Relaxed point defects in Cu2CdSnSe3Te (Cm)

Each is one defect in a periodic cell, named by the atoms that it adds and removes. Nearby atoms may have rearranged, and its site needn't be the most stable one. Unless it was free, the lattice is the bulk crystal's, which may come from another functional.

Se in place of one Cu atom (Cd6Cu11Se19Sn6Te6, charge +1), loosely relaxed in r2SCAN:
48
Lattice="4.1729 -8.4079 5.8414 -4.1729 -8.4079 -5.8414 8.4723 4.2039 -5.8639" pbc="T T T"
Te 4.188 -4.242 -10.372
Sn 6.282 -8.328 -8.739
Sn 2.079 -4.305 -8.656
Cd 6.368 -4.252 -8.672
Sn 6.326 -0.066 -8.653
Se 6.367 -2.101 -7.062
Se 6.368 -6.361 -7.047
Se 2.181 -6.326 -7.03
Cu 4.275 -2.268 -5.853
Cu 4.098 -10.668 -5.762
Cu 4.28 -6.205 -5.831
Cu 8.452 1.992 -5.825
Cu 0.18 -6.475 -5.717
Te 4.212 -0.059 -4.568
Se 4.263 -12.67 -4.489
Te 4.185 -8.424 -4.534
Se 8.414 -8.092 -4.46
Te -0.014 -4.215 -4.532
Se 4.252 -4.234 -4.471
Te 8.426 -4.107 -4.501
Se 8.443 0.005 -4.509
Se 0.01 -8.48 -4.44
Cd 2.188 -12.543 -2.837
Sn 2.017 -8.39 -2.82
Cd 2.188 -4.198 -2.783
Sn 6.236 -4.247 -2.814
Sn 2.08 -0.048 -2.847
Cd 6.395 -0.034 -2.814
Cd 6.307 -8.503 -2.728
Se 2.423 -14.77 -1.331
Se 10.242 -2.031 -1.323
Se 6.33 -10.657 -1.201
Se 2.143 -10.419 -1.22
Se 2.112 -6.361 -1.21
Se 10.531 -6.419 -1.225
Se 6.344 -6.293 -1.211
Se 6.256 -2.189 -1.231
Se 2.071 -2.045 -1.206
Se -0.073 -13.925 -0.509
Cu 0.029 -10.387 -0.071
Cu 4.235 -10.399 0.015
Cu 4.233 -6.446 -0.021
Cu 0.009 -6.157 -0.017
Cu 8.45 -6.246 0.012
Cu 4.167 -2.031 -0.006
Te 4.161 -4.242 1.288
Se 4.229 -8.407 1.377
Cd 2.18 -8.514 3.046

Te in place of one Cu atom (Cd6Cu11Se18Sn6Te7, charge +3), loosely relaxed in r2SCAN:
48
Lattice="4.1729 -8.4079 5.8414 -4.1729 -8.4079 -5.8414 8.4723 4.2039 -5.8639" pbc="T T T"
Te 4.244 -4.407 -10.402
Sn 6.256 -8.35 -8.733
Sn 6.38 -0.006 -8.642
Se 6.334 -6.35 -7.091
Se 2.256 -6.245 -7.113
Se 6.341 -2.054 -7.077
Cu 4.038 -10.645 -5.752
Cu 0.279 -6.436 -5.777
Cu 4.285 -6.209 -5.817
Cu 4.275 -2.253 -5.841
Te -0.001 -4.19 -4.569
Te 8.389 -4.128 -4.562
Te 4.221 -0.017 -4.617
Se 4.23 -12.654 -4.504
Se 0.077 -8.431 -4.476
Te 4.197 -8.412 -4.526
Se 4.256 -4.222 -4.496
Se 8.422 0.031 -4.503
Se 8.418 -8.017 -4.312
Sn 2.085 -0.108 -2.897
Cd 2.181 -12.551 -2.803
Sn 6.149 -12.568 -2.787
Cd -1.922 -8.381 -2.77
Sn 2.047 -8.396 -2.798
Cd 2.2 -4.26 -2.819
Sn 6.229 -4.195 -2.832
Cd 6.349 -0.016 -2.818
Cd 6.256 -8.365 -2.659
Se 10.12 -2.125 -1.361
Se 2.479 -14.835 -1.31
Se 6.346 -10.56 -1.184
Se 2.12 -10.436 -1.2
Se 2.106 -6.366 -1.196
Se 10.516 -6.364 -1.234
Se 6.31 -6.182 -1.177
Se 2.136 -2.089 -1.235
Se 6.222 -2.148 -1.237
Te -0.046 -14.519 -0.076
Cu -0.025 -10.47 -0.084
Cu 0.024 -2.329 -0.149
Cu 4.229 -10.37 -0.007
Cu 4.212 -6.419 -0.008
Cu 8.423 -6.202 -0.03
Cu -0.012 -6.141 -0.047
Cu 4.184 -2.03 0.057
Se 4.231 -8.393 1.349
Te 4.152 -4.247 1.338
Cd 2.15 -8.539 2.94

Te in place of one Cu atom (Cd6Cu11Se18Sn6Te7, charge +1), relaxed in r2SCAN:
48
Lattice="4.1729 -8.4079 5.8414 -4.1729 -8.4079 -5.8414 8.4723 4.2039 -5.8639" pbc="T T T"
Te 4.181 -4.278 -10.311
Sn 6.279 -8.325 -8.743
Sn 2.063 -4.324 -8.631
Cd 6.368 -4.259 -8.633
Sn 6.339 -0.048 -8.612
Se 6.38 -2.097 -7.055
Se 6.369 -6.375 -7.025
Se 2.181 -6.338 -6.994
Cu 4.292 -2.294 -5.853
Cu 4.072 -10.646 -5.762
Cu 4.287 -6.223 -5.817
Cu 8.468 1.998 -5.838
Cu 0.165 -6.501 -5.703
Te 4.241 -0.073 -4.602
Se 4.279 -12.652 -4.508
Te 4.189 -8.431 -4.509
Te -0.036 -4.229 -4.537
Se 4.25 -4.249 -4.466
Te 8.403 -4.083 -4.517
Se 8.441 0.023 -4.516
Se -0.011 -8.498 -4.428
Se 8.405 -8.005 -4.3
Cd 2.171 -12.479 -2.908
Sn 2.093 -0.086 -2.901
Sn 2.005 -8.394 -2.818
Cd 2.178 -4.202 -2.795
Sn 6.237 -4.236 -2.814
Cd 6.4 -0.015 -2.816
Cd 6.27 -8.506 -2.657
Se 2.55 -14.772 -1.479
Se 10.182 -2.058 -1.38
Se 6.335 -10.683 -1.176
Se 2.131 -10.421 -1.21
Se 2.105 -6.361 -1.22
Se 10.547 -6.393 -1.212
Se 6.345 -6.267 -1.194
Se 6.242 -2.172 -1.241
Se 2.068 -2.043 -1.221
Te 0.025 -13.946 -0.507
Cu 0.02 -10.382 -0.055
Cu 4.231 -10.413 0.016
Cu 4.226 -6.455 -0.048
Cu 8.457 -6.237 0.014
Cu 0.02 -6.131 -0.014
Cu 4.161 -2.028 -0.023
Te 4.133 -4.249 1.249
Se 4.222 -8.41 1.353
Cd 2.162 -8.537 3.003

Te in place of one Cd atom (Cd5Cu12Se18Sn6Te7, charge +2), relaxed in r2SCAN:
48
Lattice="4.1729 -8.4079 5.8414 -4.1729 -8.4079 -5.8414 8.4723 4.2039 -5.8639" pbc="T T T"
Te 4.378 -4.208 -10.393
Sn 2.091 -4.194 -8.621
Se 2.139 -6.262 -7.068
Se 6.28 -6.546 -6.961
Se 6.281 -1.857 -6.966
Cu 8.431 -6.468 -5.862
Cu 0.012 -6.371 -5.911
Cu 4.26 -10.656 -5.845
Cu 4.199 -6.219 -5.793
Cu 4.206 -2.187 -5.807
Cu 8.415 -1.955 -5.848
Se 0.099 -8.428 -4.703
Te -0.036 -4.197 -4.552
Te 8.374 -4.211 -4.59
Se 4.315 -12.621 -4.489
Te 4.171 -8.443 -4.548
Se 8.451 -8.432 -4.479
Se 4.222 -4.207 -4.493
Te 4.198 0.038 -4.548
Se 8.462 0.004 -4.464
Sn 10.46 -8.307 -2.856
Sn 6.234 -4.219 -2.853
Cd 10.596 -4.208 -2.875
Cd 2.201 -12.596 -2.826
Te -1.83 -8.402 -2.785
Sn 2.035 -8.398 -2.8
Cd 6.378 -8.386 -2.798
Cd 2.157 -4.224 -2.811
Sn 10.48 -0.092 -2.845
Cd 6.37 -0.025 -2.799
Se 2.088 -14.773 -1.265
Se 2.076 -2.044 -1.263
Se 2.062 -10.455 -1.22
Se 6.307 -10.549 -1.219
Se 2.066 -6.354 -1.201
Se 10.544 -6.301 -1.205
Se 6.31 -6.235 -1.226
Se 6.34 -2.185 -1.239
Se 10.532 -2.108 -1.203
Cu 4.198 -2.053 -0.117
Cu 0.006 -14.609 -0.023
Cu 4.187 -10.404 -0.024
Cu 4.201 -6.411 -0.019
Cu 8.423 -6.167 -0.029
Cu 0.018 -2.22 0.007
Se 4.191 -8.412 1.318
Te 4.158 -4.204 1.288
Sn 6.177 -8.41 2.973

Te in place of one Cd atom (Cd5Cu12Se18Sn6Te7, charge +1, atomic moments summing to 0.7 μB), loosely relaxed in r2SCAN:
48
Lattice="4.1729 -8.4079 5.8414 -4.1729 -8.4079 -5.8414 8.4723 4.2039 -5.8639" pbc="T T T"
Te 4.288 -4.204 -10.365
Se 2.128 -6.236 -7.09
Se 6.302 -6.538 -6.968
Se 6.306 -1.893 -6.983
Cu 4.259 -10.645 -5.852
Cu 0.013 -6.366 -5.919
Cu 4.191 -2.188 -5.86
Cu 8.454 -10.437 -5.84
Cu 8.464 -6.454 -5.847
Cu 4.192 -6.203 -5.808
Cu 8.447 -1.95 -5.84
Cu 8.468 2.024 -5.826
Se 0.161 -8.431 -4.711
Te 4.208 -8.43 -4.553
Te 8.378 -4.205 -4.58
Te 4.173 0.024 -4.568
Se 4.234 -12.614 -4.49
Se 8.452 -8.429 -4.49
Te -0.043 -4.205 -4.545
Se 4.212 -4.189 -4.503
Se 8.438 0.014 -4.483
Sn 6.246 -12.598 -2.856
Sn 10.443 -8.339 -2.857
Sn 6.225 -4.221 -2.862
Cd 10.59 -4.216 -2.85
Sn 10.439 -0.088 -2.858
Cd 2.158 -12.614 -2.814
Sn 2.051 -8.397 -2.831
Cd 6.391 -8.4 -2.795
Cd 2.153 -4.206 -2.808
Cd 6.353 -0.003 -2.81
Te -1.475 -8.448 -2.558
Se 6.338 -2.181 -1.262
Se 2.06 -2.036 -1.254
Se 2.068 -14.776 -1.244
Se 6.273 -10.568 -1.243
Se 2.07 -10.453 -1.235
Se 2.078 -6.353 -1.217
Se 10.538 -6.328 -1.214
Se 6.306 -6.237 -1.23
Se 10.529 -2.096 -1.215
Cu 4.202 -2.059 -0.137
Cu 4.17 -10.41 -0.016
Cu 4.199 -6.41 -0.02
Cu 8.424 -6.165 -0.029
Se 4.178 -8.412 1.325
Te 4.13 -4.199 1.285
Sn 6.169 -8.404 2.981

Cu in place of one Se atom (Cd6Cu13Se17Sn6Te6, charge -1), loosely relaxed in r2SCAN:
48
Lattice="4.1729 -8.4079 5.8414 -4.1729 -8.4079 -5.8414 8.4723 4.2039 -5.8639" pbc="T T T"
Te 4.154 -4.212 -10.303
Sn 6.304 -8.424 -8.676
Cd 6.414 -4.233 -8.689
Se 2.041 -6.371 -7.341
Se 6.523 -2.013 -7.178
Se 6.393 -10.456 -7.06
Se 6.319 -6.375 -7.071
Cu 2.011 -2.941 -6.159
Cu 4.104 -6.29 -6.081
Cu 0.074 -6.45 -5.958
Cu 4.552 -2.16 -5.892
Cu 4.348 -10.637 -5.775
Cu 8.393 -6.408 -5.777
Cu 8.533 1.991 -5.771
Se 3.733 -4.142 -5.044
Te 0.131 -4.236 -4.597
Te 4.176 -0.07 -4.602
Se 4.323 -12.645 -4.468
Se 8.456 -8.459 -4.518
Se 0.042 -8.384 -4.475
Te 4.209 -8.388 -4.54
Te 8.238 -4.224 -4.451
Se 8.503 -0.05 -4.512
Cd 2.24 -12.656 -2.861
Sn 10.514 -8.338 -2.911
Cd 6.408 -8.085 -2.886
Cd 6.394 -0.209 -2.874
Sn 2.038 -8.399 -2.823
Sn 5.845 -4.272 -2.752
Cd 10.453 -4.204 -2.806
Sn 2.041 -0.059 -2.82
Cd 2.361 -4.199 -2.75
Sn 6.179 -12.343 -2.635
Se 1.993 -10.493 -1.255
Se 2.102 -14.801 -1.244
Se 2.185 -6.379 -1.195
Se 10.647 -6.356 -1.211
Se 6.434 -2.173 -1.155
Se 2.159 -2.057 -1.161
Se 6.483 -6.316 -1.032
Cu 0.025 -14.68 0.021
Cu 4.314 -6.434 0.013
Cu 4.324 -1.973 -0.002
Cu 0.092 -6.275 0.055
Cu 8.619 -6.217 0.053
Cu 3.854 -10.378 0.224
Te 4.168 -4.204 1.297
Se 4.155 -8.389 1.418

Cu in place of one Se atom (Cd6Cu13Se17Sn6Te6, charge -3), loosely relaxed in r2SCAN:
48
Lattice="4.1729 -8.4079 5.8414 -4.1729 -8.4079 -5.8414 8.4723 4.2039 -5.8639" pbc="T T T"
Te 4.124 -4.227 -10.286
Sn 6.291 -8.396 -8.673
Cd 6.384 -4.163 -8.661
Sn 1.956 -4.223 -8.394
Se 2.193 -6.631 -7.22
Se 6.449 -1.897 -7.24
Se 6.315 -6.343 -7.076
Se 6.387 -10.416 -7.032
Cu 2.015 -2.751 -6.357
Cu 4.261 -1.841 -6.288
Cu 0.105 -6.503 -6.021
Cu 4.171 -6.256 -5.874
Cu 8.471 2.004 -5.824
Cu 4.347 -10.524 -5.666
Cu 8.491 -10.394 -5.741
Cu 8.35 -6.445 -5.726
Se 3.859 -3.95 -5.146
Te 0.309 -4.156 -4.924
Se 8.517 -0.057 -4.556
Se 4.316 -12.656 -4.493
Se 0.03 -8.374 -4.467
Te 8.229 -4.191 -4.478
Te 4.288 -0.029 -4.479
Se 8.309 -8.432 -4.369
Te 4.457 -8.361 -4.276
Cd 2.25 -12.617 -2.856
Sn 2.099 -8.388 -2.883
Cd 2.399 -4.169 -2.92
Sn 5.829 -4.394 -2.78
Cd 10.398 -4.169 -2.757
Cd 6.509 -0.381 -2.815
Cd 6.57 -9.032 -2.01
Se 1.943 -10.448 -1.258
Se 2.152 -6.323 -1.291
Se 2.078 -14.773 -1.221
Se 10.568 -6.334 -1.223
Se 2.116 -2.06 -1.235
Se 6.433 -6.434 -1.134
Se 6.44 -2.315 -1.091
Cu 4.294 -6.395 -0.055
Cu 0.041 -6.266 -0.049
Cu 8.505 -6.229 0.021
Cu 4.276 -1.949 -0.032
Cu 3.877 -10.222 0.126
Te 4.163 -4.183 1.291
Se 4.105 -8.308 1.454
Sn 2.111 -12.447 2.758
Sn 6.222 -8.417 2.994

Cu in place of one Se atom (Cd6Cu13Se17Sn6Te6, charge -2, atomic moments summing to 0.7 μB), loosely relaxed in r2SCAN:
48
Lattice="4.1729 -8.4079 5.8414 -4.1729 -8.4079 -5.8414 8.4723 4.2039 -5.8639" pbc="T T T"
Te 4.16 -4.226 -10.333
Sn 6.295 -8.41 -8.682
Cd 6.412 -4.199 -8.686
Sn 2.018 -4.154 -8.462
Se 6.464 -1.921 -7.251
Se 2.128 -6.531 -7.216
Se 6.31 -6.358 -7.081
Se 6.402 -10.423 -7.041
Cu 2.001 -2.755 -6.333
Cu 4.293 -1.883 -6.251
Cu 0.09 -6.45 -5.941
Cu 4.157 -6.278 -5.915
Cu 8.516 -10.386 -5.767
Cu 4.353 -10.543 -5.682
Cu 8.35 -6.455 -5.74
Se 3.79 -3.986 -5.16
Te 0.225 -4.148 -4.736
Se 4.322 -12.647 -4.488
Se 0.058 -8.388 -4.47
Te 8.22 -4.208 -4.487
Te 4.254 -0.025 -4.514
Se 8.503 -0.046 -4.548
Se 8.307 -8.442 -4.374
Te 4.439 -8.366 -4.307
Cd 2.246 -12.621 -2.859
Sn 2.102 -8.389 -2.869
Cd 2.447 -4.165 -2.856
Sn 5.829 -4.365 -2.783
Cd 10.405 -4.165 -2.782
Cd 6.471 -0.312 -2.817
Cd 6.479 -9.018 -2.038
Se 1.957 -10.457 -1.256
Se 10.581 -6.356 -1.26
Se 2.154 -6.335 -1.272
Se 2.104 -14.768 -1.226
Se 2.15 -2.047 -1.209
Se 6.444 -6.435 -1.137
Se 6.46 -2.273 -1.116
Cu 4.306 -6.398 -0.055
Cu 0.045 -6.264 -0.02
Cu 8.511 -6.218 0.022
Cu 0.014 -2.217 0.006
Cu 4.319 -1.973 -0.02
Cu 3.898 -10.246 0.11
Te 4.164 -4.197 1.291
Se 4.117 -8.32 1.438
Sn 2.047 -12.482 2.802
Sn 6.209 -8.421 3.006

Cu in place of one Se atom (Cd6Cu13Se17Sn6Te6, charge -4, atomic moments summing to 0.7 μB), loosely relaxed in r2SCAN:
48
Lattice="4.1729 -8.4079 5.8414 -4.1729 -8.4079 -5.8414 8.4723 4.2039 -5.8639" pbc="T T T"
Te 4.188 -4.234 -10.349
Sn 6.297 -8.4 -8.677
Cd 6.399 -4.17 -8.668
Sn 2.049 -4.248 -8.396
Se 2.209 -6.67 -7.204
Se 6.451 -1.94 -7.217
Se 6.322 -6.347 -7.086
Se 6.359 -10.424 -7.046
Cu 2.068 -2.793 -6.357
Cu 4.284 -1.835 -6.267
Cu 0.112 -6.491 -6.029
Cu 4.193 -6.297 -5.857
Cu 8.459 -10.356 -5.758
Cu 8.357 -6.452 -5.721
Cu 4.336 -10.499 -5.646
Se 3.915 -3.97 -5.175
Te 0.269 -4.109 -4.988
Se 8.522 -0.063 -4.561
Se 0.015 -8.372 -4.5
Te 8.22 -4.201 -4.461
Te 4.278 -0.019 -4.471
Se 4.325 -12.617 -4.446
Se 8.205 -8.435 -4.341
Te 4.489 -8.353 -4.246
Cd 2.367 -4.187 -3.012
Sn 2.086 -8.394 -2.896
Cd 2.266 -12.591 -2.814
Sn 5.802 -4.396 -2.762
Cd 6.503 -0.393 -2.827
Cd 10.387 -4.199 -2.741
Cd 6.443 -9.032 -1.904
Se 2.149 -6.303 -1.312
Se 2.113 -2.098 -1.277
Se 2.066 -14.753 -1.205
Se 1.966 -10.429 -1.223
Se 10.539 -6.337 -1.199
Se 6.439 -6.416 -1.103
Se 6.44 -2.312 -1.085
Cu 4.278 -6.393 -0.056
Cu 4.029 -10.136 -0.014
Cu 0.054 -6.28 -0.044
Cu 0.006 -2.217 0.005
Cu 4.258 -1.962 -0.046
Cu 8.502 -6.193 0.083
Te 4.181 -4.18 1.307
Se 4.075 -8.3 1.461
Sn 2.06 -12.47 2.763
Sn 6.196 -8.406 3.002

Cu in place of one Te atom (Cd6Cu13Se18Sn6Te5, charge +1), loosely relaxed in r2SCAN:
48
Lattice="4.1729 -8.4079 5.8414 -4.1729 -8.4079 -5.8414 8.4723 4.2039 -5.8639" pbc="T T T"
Cu 4.251 -4.208 -10.701
Sn 2.408 -4.202 -8.883
Cd 6.249 -4.207 -8.789
Sn 6.323 -8.424 -8.658
Se 6.326 -6.334 -7.103
Se 2.175 -6.157 -7.115
Se 6.336 -2.062 -7.126
Cu 0.087 -6.416 -5.869
Cu 4.258 -2.216 -5.863
Cu 4.225 -10.639 -5.755
Cu 8.441 -6.442 -5.85
Cu 4.24 -6.182 -5.841
Cu 8.417 -1.969 -5.833
Te 0.001 -4.19 -4.562
Se -0.037 -8.403 -4.502
Te 4.149 -8.388 -4.525
Se 8.428 -8.447 -4.465
Se 4.226 -4.189 -4.468
Te 8.389 -4.208 -4.539
Te 4.202 -0.013 -4.539
Se 4.34 -12.628 -4.427
Se 8.446 0.036 -4.438
Sn 10.483 -8.395 -2.854
Sn 1.973 -8.392 -2.809
Cd 6.331 -8.425 -2.759
Cd 2.169 -4.205 -2.764
Sn 6.227 -4.202 -2.821
Cd 10.616 -4.215 -2.839
Cd 2.257 -12.636 -2.745
Cd 6.357 0.031 -2.727
Se 6.372 -10.639 -1.305
Se 2.079 -14.861 -1.151
Se 2.072 -10.45 -1.212
Se 2.073 -6.357 -1.182
Se 10.521 -6.334 -1.184
Se 6.317 -6.245 -1.221
Se 6.327 -2.165 -1.202
Se 10.493 -2.095 -1.179
Se 2.097 -1.998 -1.149
Cu -0.012 -14.506 -0.105
Cu 4.243 -10.425 -0.094
Cu 0.009 -2.32 -0.103
Cu 4.213 -6.424 -0.007
Cu 8.403 -6.171 0.047
Cu 4.249 -2.017 0.031
Se 4.2 -8.449 1.314
Te 4.198 -4.232 1.339
Sn 6.184 -8.431 2.978

Cu in place of one Te atom (Cd6Cu13Se18Sn6Te5, charge -1), relaxed in r2SCAN:
48
Lattice="4.1729 -8.4079 5.8414 -4.1729 -8.4079 -5.8414 8.4723 4.2039 -5.8639" pbc="T T T"
Sn 2.423 -4.207 -8.878
Sn 6.195 -8.544 -8.54
Se 6.245 -6.281 -7.121
Se 2.143 -6.196 -7.129
Se 6.246 -2.107 -7.137
Cu 0.074 -6.372 -5.901
Cu 8.341 -6.439 -5.89
Cu 8.359 -1.968 -5.919
Cu 4.179 -6.156 -5.835
Cu 4.174 -2.218 -5.846
Cu 4.232 -10.705 -5.68
Cu 7.404 -12.619 -5.467
Se 0.062 -8.394 -4.558
Te 4.225 -8.399 -4.568
Te 8.35 -4.197 -4.581
Te 4.224 0.013 -4.577
Se 8.426 -8.444 -4.529
Te -0.098 -4.208 -4.522
Se 8.429 0.034 -4.545
Se 4.2 -4.185 -4.447
Se 4.203 -12.623 -4.23
Sn 2.06 -8.404 -2.846
Cd 6.4 -8.436 -2.781
Cd 2.101 -4.207 -2.815
Sn 6.222 -4.186 -2.811
Cd 6.408 0.036 -2.801
Cd 2.08 -12.619 -2.706
Cd -1.754 -8.41 -2.697
Sn 10.384 -8.274 -2.715
Se 6.301 -10.626 -1.297
Se 2.102 -14.853 -1.165
Se 2.012 -10.414 -1.192
Se 2.057 -6.359 -1.227
Se 6.346 -6.236 -1.225
Se 6.37 -2.143 -1.21
Se 2.157 -2.018 -1.22
Se 10.586 -5.979 -1.023
Se 10.564 -2.456 -1.012
Cu 0.083 -2.331 -0.173
Cu 0.037 -14.503 -0.137
Cu 4.186 -10.479 -0.106
Cu 4.201 -6.364 -0.047
Cu 4.267 -2.035 0.006
Cu 8.398 -6.097 0.125
Se 4.246 -8.435 1.216
Te 4.091 -4.211 1.359
Cd 2.173 -8.41 2.847
Sn 6.199 -8.412 2.947

Cu in place of one Te atom (Cd6Cu13Se18Sn6Te5, charge -3), relaxed in r2SCAN:
48
Lattice="4.1729 -8.4079 5.8414 -4.1729 -8.4079 -5.8414 8.4723 4.2039 -5.8639" pbc="T T T"
Cd 5.662 -4.106 -9.686
Sn 2.243 -4.243 -8.876
Sn 6.186 -8.417 -8.373
Sn 6.243 0.029 -8.355
Se 6.274 -5.974 -7.345
Se 6.266 -2.414 -7.318
Se 2.116 -6.234 -7.058
Se 6.581 -10.777 -6.723
Cu 8.262 -6.384 -5.953
Cu 4.305 -6.17 -5.968
Cu 4.266 -2.25 -5.964
Cu 8.282 -2.048 -5.968
Cu 0.086 -6.473 -5.782
Cu 4.323 -10.652 -5.74
Cu 7.695 -12.67 -5.326
Te 4.244 -8.355 -4.566
Te 4.253 -0.026 -4.624
Se -0.032 -8.46 -4.453
Se 8.513 -8.396 -4.502
Te -0.133 -4.235 -4.473
Se 4.243 -4.209 -4.486
Te 8.419 -4.216 -4.505
Se 8.463 -0.036 -4.517
Se 4.055 -12.569 -4.304
Sn 2.004 -8.399 -2.882
Cd 2.132 -4.232 -2.872
Cd 6.448 -8.466 -2.805
Sn 6.234 -4.187 -2.814
Cd 6.418 0.062 -2.805
Cd 2.001 -12.559 -2.727
Se 6.267 -10.612 -1.26
Se 2.218 -2.056 -1.279
Se 2.194 -14.773 -1.224
Se 2.022 -10.378 -1.182
Se 2.042 -6.362 -1.242
Se 6.321 -6.245 -1.225
Se 6.401 -2.14 -1.219
Se 10.666 -5.944 -0.851
Cu 4.176 -10.472 -0.014
Cu 4.167 -6.365 -0.013
Cu 0.262 -2.267 0.048
Cu 4.302 -2.012 0.019
Cu 8.383 -6.1 0.132
Cu 0.303 -14.701 0.248
Se 4.219 -8.417 1.296
Te 4.005 -4.202 1.386
Cd 2.193 -8.368 3.04
Sn 6.241 -8.388 2.961

Cu in place of one Te atom (Cd6Cu13Se18Sn6Te5, charge -2, atomic moments summing to 0.7 μB), relaxed in r2SCAN:
48
Lattice="4.1729 -8.4079 5.8414 -4.1729 -8.4079 -5.8414 8.4723 4.2039 -5.8639" pbc="T T T"
Cd 5.669 -4.063 -9.565
Sn 2.247 -4.218 -8.892
Sn 6.24 -8.443 -8.405
Sn 6.27 0.06 -8.399
Se 6.285 -6.03 -7.336
Se 6.288 -2.37 -7.313
Se 2.153 -6.206 -7.109
Se 6.523 -10.777 -6.725
Cu 8.277 -6.383 -5.953
Cu 4.311 -6.172 -5.956
Cu 4.282 -2.25 -5.965
Cu 8.309 -2.057 -5.956
Cu 0.109 -6.439 -5.849
Cu 4.283 -10.665 -5.716
Cu 7.736 -12.667 -5.31
Te 4.204 -8.361 -4.565
Te 4.238 -0.034 -4.611
Se -0.059 -8.41 -4.492
Se 8.501 -8.376 -4.499
Te -0.102 -4.224 -4.505
Se 4.243 -4.207 -4.488
Te 8.409 -4.223 -4.505
Se 8.479 -0.068 -4.488
Se 4.075 -12.592 -4.289
Sn 1.965 -8.387 -2.875
Cd 2.138 -4.232 -2.862
Cd 6.424 -8.444 -2.816
Sn 6.231 -4.19 -2.813
Cd 6.413 0.037 -2.804
Cd 2.012 -12.571 -2.697
Se 6.296 -10.619 -1.288
Se 2.159 -14.811 -1.204
Se 2.023 -10.376 -1.188
Se 2.053 -6.359 -1.234
Se 6.328 -6.249 -1.224
Se 2.195 -2.053 -1.247
Se 6.376 -2.146 -1.206
Se 10.66 -5.932 -0.83
Cu 4.191 -10.459 -0.039
Cu 4.186 -6.383 -0.018
Cu 0.218 -2.331 0.021
Cu 4.293 -1.996 0.041
Cu 8.382 -6.11 0.133
Cu 0.255 -14.648 0.221
Se 4.218 -8.425 1.3
Te 4.041 -4.213 1.373
Cd 2.179 -8.384 3.035
Sn 6.23 -8.414 2.961

Cu in place of one Cd atom (Cd5Cu13Se18Sn6Te6, charge -1), relaxed in r2SCAN:
48
Lattice="4.1729 -8.4079 5.8414 -4.1729 -8.4079 -5.8414 8.4723 4.2039 -5.8639" pbc="T T T"
Te 4.407 -4.214 -10.273
Sn 6.28 -8.344 -8.653
Sn 2.139 -4.216 -8.704
Cu 6.452 -4.212 -8.68
Sn 6.276 -0.056 -8.66
Se 6.351 -6.187 -7.21
Se 6.361 -2.217 -7.223
Se 6.381 -10.431 -7.054
Se 2.12 -6.25 -7.07
Cu 4.263 -10.623 -5.854
Cu 8.389 -6.407 -5.904
Cu 4.288 -6.186 -5.924
Cu 4.311 -2.244 -5.939
Cu 8.395 -2.012 -5.909
Cu 8.482 -10.458 -5.802
Cu 0.026 -6.467 -5.809
Cu 8.488 2.031 -5.801
Te 4.163 -8.389 -4.568
Te 4.205 -0.034 -4.581
Se 4.274 -12.615 -4.482
Se 8.456 -8.397 -4.515
Te -0.04 -4.208 -4.541
Se 4.24 -4.211 -4.508
Te 8.407 -4.205 -4.54
Se 8.465 -0.026 -4.512
Se -0.132 -8.398 -4.371
Sn 1.956 -8.396 -2.861
Cd 2.188 -12.605 -2.804
Cd 6.378 -8.414 -2.835
Cd 2.169 -4.207 -2.812
Sn 6.228 -4.188 -2.836
Cd 10.605 -4.201 -2.787
Cd 6.402 0.001 -2.815
Se 6.312 -10.575 -1.252
Se 2.105 -14.777 -1.229
Se 2.07 -10.433 -1.233
Se 2.086 -6.368 -1.225
Se 10.565 -6.378 -1.213
Se 6.317 -6.244 -1.238
Se 6.296 -2.15 -1.204
Se 2.108 -2.042 -1.226
Cu 4.197 -10.407 -0.03
Cu 4.208 -6.423 -0.01
Cu 8.439 -6.199 -0.013
Cu 4.189 -1.94 0.064
Te 4.142 -4.211 1.315
Se 4.197 -8.421 1.355
Sn 6.211 -8.411 2.999

Cu in place of one Sn atom (Cd6Cu13Se18Sn5Te6, charge -3), relaxed in r2SCAN:
48
Lattice="4.1729 -8.4079 5.8414 -4.1729 -8.4079 -5.8414 8.4723 4.2039 -5.8639" pbc="T T T"
Te 4.277 -4.2 -10.371
Sn 6.308 -8.38 -8.685
Se 6.351 -6.346 -7.073
Se 6.361 -2.047 -7.086
Se 2.16 -6.224 -7.043
Cu 4.257 -2.224 -5.856
Cu 4.273 -10.553 -5.785
Cu 0.063 -6.471 -5.789
Cu 4.257 -6.266 -5.779
Te 8.394 -4.209 -4.596
Se 4.225 -12.607 -4.483
Se 8.439 -8.398 -4.487
Te 0 -4.2 -4.543
Se 4.232 -4.208 -4.473
Te 4.186 -0.008 -4.512
Se 8.445 -0.013 -4.472
Se 0.209 -8.399 -4.412
Te 4.017 -8.409 -4.438
Cd -1.845 -8.422 -2.869
Cd 6.26 -8.415 -2.898
Sn 10.467 -8.421 -2.867
Cd 10.609 -4.191 -2.864
Sn 6.242 -12.603 -2.842
Cu 2.009 -8.385 -2.822
Sn 6.251 -4.19 -2.833
Cd 2.155 -12.463 -2.702
Cd 2.166 -4.341 -2.71
Cd 6.388 -0.001 -2.748
Se 2.075 -10.29 -1.322
Se 2.08 -6.498 -1.31
Se 10.528 -2.045 -1.253
Se 2.133 -14.742 -1.22
Se 6.303 -10.56 -1.224
Se 10.527 -6.355 -1.248
Se 6.303 -6.257 -1.239
Se 6.313 -2.168 -1.178
Se 2.118 -2.062 -1.224
Cu 0.062 -10.643 -0.072
Cu 4.115 -10.407 -0.074
Cu 4.133 -6.423 -0.083
Cu 0.061 -6.177 -0.063
Cu 0.009 -14.597 -0.002
Cu 8.409 -6.194 0
Cu 0.006 -2.218 0.004
Cu 4.194 -1.937 0.086
Se 4.194 -8.416 1.301
Te 4.165 -4.225 1.297
Sn 6.147 -8.4 3.038
